Relaxed crystal structures

TiNiSn (F-43m), relaxed in r2SCAN:
{"group": "F-43m", "cell": {"a": 5.905}, "sites": [["Ti", "4a", 0, 0, 0], ["Ni", "4c", 0.25, 0.25, 0.25], ["Sn", "4b", 0.5, 0.5, 0.5]]}

TiNiPb (F-43m), relaxed in r2SCAN:
{"group": "F-43m", "cell": {"a": 6.002}, "sites": [["Ti", "4a", 0, 0, 0], ["Ni", "4c", 0.25, 0.25, 0.25], ["Pb", "4b", 0.5, 0.5, 0.5]]}

TiPdPb (F-43m), relaxed in r2SCAN:
{"group": "F-43m", "cell": {"a": 6.268}, "sites": [["Ti", "4a", 0, 0, 0], ["Pd", "4c", 0.25, 0.25, 0.25], ["Pb", "4b", 0.5, 0.5, 0.5]]}

TiAuIn (F-43m), relaxed in r2SCAN:
{"group": "F-43m", "cell": {"a": 6.29}, "sites": [["Ti", "4a", 0, 0, 0], ["Au", "4c", 0.25, 0.25, 0.25], ["In", "4b", 0.5, 0.5, 0.5]]}

TiAgIn (F-43m), relaxed in r2SCAN:
{"group": "F-43m", "cell": {"a": 6.297}, "sites": [["Ti", "4a", 0, 0, 0], ["Ag", "4c", 0.25, 0.25, 0.25], ["In", "4b", 0.5, 0.5, 0.5]]}

TiCuIn (F-43m), relaxed in r2SCAN:
{"group": "F-43m", "cell": {"a": 6.004}, "sites": [["Ti", "4a", 0, 0, 0], ["Cu", "4c", 0.25, 0.25, 0.25], ["In", "4b", 0.5, 0.5, 0.5]]}

TiRhBi (F-43m), relaxed in r2SCAN:
{"group": "F-43m", "cell": {"a": 6.231}, "sites": [["Ti", "4a", 0, 0, 0], ["Rh", "4c", 0.25, 0.25, 0.25], ["Bi", "4b", 0.5, 0.5, 0.5]]}

TiPtPb (F-43m), relaxed in r2SCAN:
{"group": "F-43m", "cell": {"a": 6.293}, "sites": [["Ti", "4a", 0, 0, 0], ["Pt", "4c", 0.25, 0.25, 0.25], ["Pb", "4b", 0.5, 0.5, 0.5]]}

TiAuTl (F-43m), relaxed in r2SCAN:
{"group": "F-43m", "cell": {"a": 6.355}, "sites": [["Ti", "4a", 0, 0, 0], ["Au", "4c", 0.25, 0.25, 0.25], ["Tl", "4b", 0.5, 0.5, 0.5]]}
